Relaxed crystal structures

Ba2Cu2HfSe5 (C2/m), relaxed in r2SCAN+rVV10:
{"group": "C2/m", "cell": {"a": 14.042, "b": 4.092, "c": 9.501, "beta": 115.76}, "sites": [["Ba", "4i", 0.1758, 0, 0.7026], ["Cu", "4i", 0.4498, 0, 0.7148], ["Hf", "2a", 0, 0, 0], ["Se", "2d", 0, 0.5, 0.5], ["Se", "4i", 0.1456, 0, 0.2997], ["Se", "4i", 0.3865, 0, 0.0512]]}

NaCuTiS3 (Cmcm), relaxed in r2SCAN+rVV10:
{"group": "Cmcm", "cell": {"a": 3.533, "b": 12.745, "c": 9.425}, "sites": [["Na", "4c", 0, 0.7507, 0.25], ["Cu", "4c", 0, 0.4645, 0.25], ["Ti", "4a", 0, 0, 0], ["S", "8f", 0, 0.3711, 0.0504], ["S", "4c", 0, 0.0754, 0.25]]}

LiCuZrS3 (Cmcm), relaxed in r2SCAN+rVV10:
{"group": "Cmcm", "cell": {"a": 3.637, "b": 12.173, "c": 9.734}, "sites": [["Li", "4c", 0, 0.7545, 0.25], ["Cu", "4c", 0, 0.4746, 0.25], ["Zr", "4a", 0, 0, 0], ["S", "8f", 0, 0.3616, 0.0666], ["S", "4c", 0, 0.091, 0.25]]}

Ba2Cu2ZrS5 (C2/m), relaxed in r2SCAN+rVV10:
{"group": "C2/m", "cell": {"a": 13.605, "b": 3.935, "c": 9.113, "beta": 116.02}, "sites": [["Ba", "4i", 0.1785, 0, 0.7018], ["Cu", "4i", 0.4493, 0, 0.7099], ["Zr", "2a", 0, 0, 0], ["S", "2d", 0, 0.5, 0.5], ["S", "4i", 0.1432, 0, 0.3013], ["S", "4i", 0.3895, 0, 0.0546]]}

LiCuZrS3 (Cmc21), relaxed in r2SCAN+rVV10:
{"group": "Cmc2_1", "cell": {"a": 3.653, "b": 12.361, "c": 9.791}, "sites": [["Li", "4a", 0, 0.7271, 0.172], ["Cu", "4a", 0, 0.4712, 0.2578], ["Zr", "4a", 0, -0.0039, 0.0096], ["S", "4a", 0, 0.3587, 0.0767], ["S", "4a", 0, 0.3691, 0.4476], ["S", "4a", 0, 0.0864, 0.2592]]}

LiCuZrS3 (Cmc21), relaxed in r2SCAN:
{"group": "Cmc2_1", "cell": {"a": 3.67, "b": 12.545, "c": 9.842}, "sites": [["Li", "4a", 0, 0.7252, 0.172], ["Cu", "4a", 0, 0.471, 0.2625], ["Zr", "4a", 0, -0.0056, 0.0148], ["S", "4a", 0, 0.3592, 0.0826], ["S", "4a", 0, 0.3731, 0.4539], ["S", "4a", 0, 0.0843, 0.2633]]}

LiCuZrS3 (P21/m), relaxed in r2SCAN+rVV10:
{"group": "P2_1/m", "cell": {"a": 6.498, "b": 3.692, "c": 9.268, "beta": 103.52}, "sites": [["Li", "2e", 0.6398, 0.25, 0.1614], ["Cu", "2e", 0.3777, 0.25, 0.4187], ["Zr", "2e", 0.1473, 0.75, 0.1872], ["S", "2e", 0.2357, 0.25, 0.0045], ["S", "2e", 0.0217, 0.25, 0.3302], ["S", "2e", 0.5268, 0.75, 0.3225]]}

LiCuZrS3 (Cm), relaxed in r2SCAN+rVV10:
{"group": "Cm", "cell": {"a": 6.395, "b": 11.253, "c": 6.092, "beta": 90.82}, "sites": [["Li", "2a", 0, 0, 0], ["Zr", "4b", -0.0156, 0.3332, 0.0465], ["Li", "2a", 0.6706, 0, 0.4632], ["Cu", "4b", 0.6692, 0.3292, 0.4386], ["S", "2a", 0.3254, 0, 0.2995], ["S", "4b", 0.3272, 0.3321, 0.295], ["S", "2a", 0.6449, 0, 0.8337], ["S", "4b", 0.6588, 0.3254, 0.8114]]}
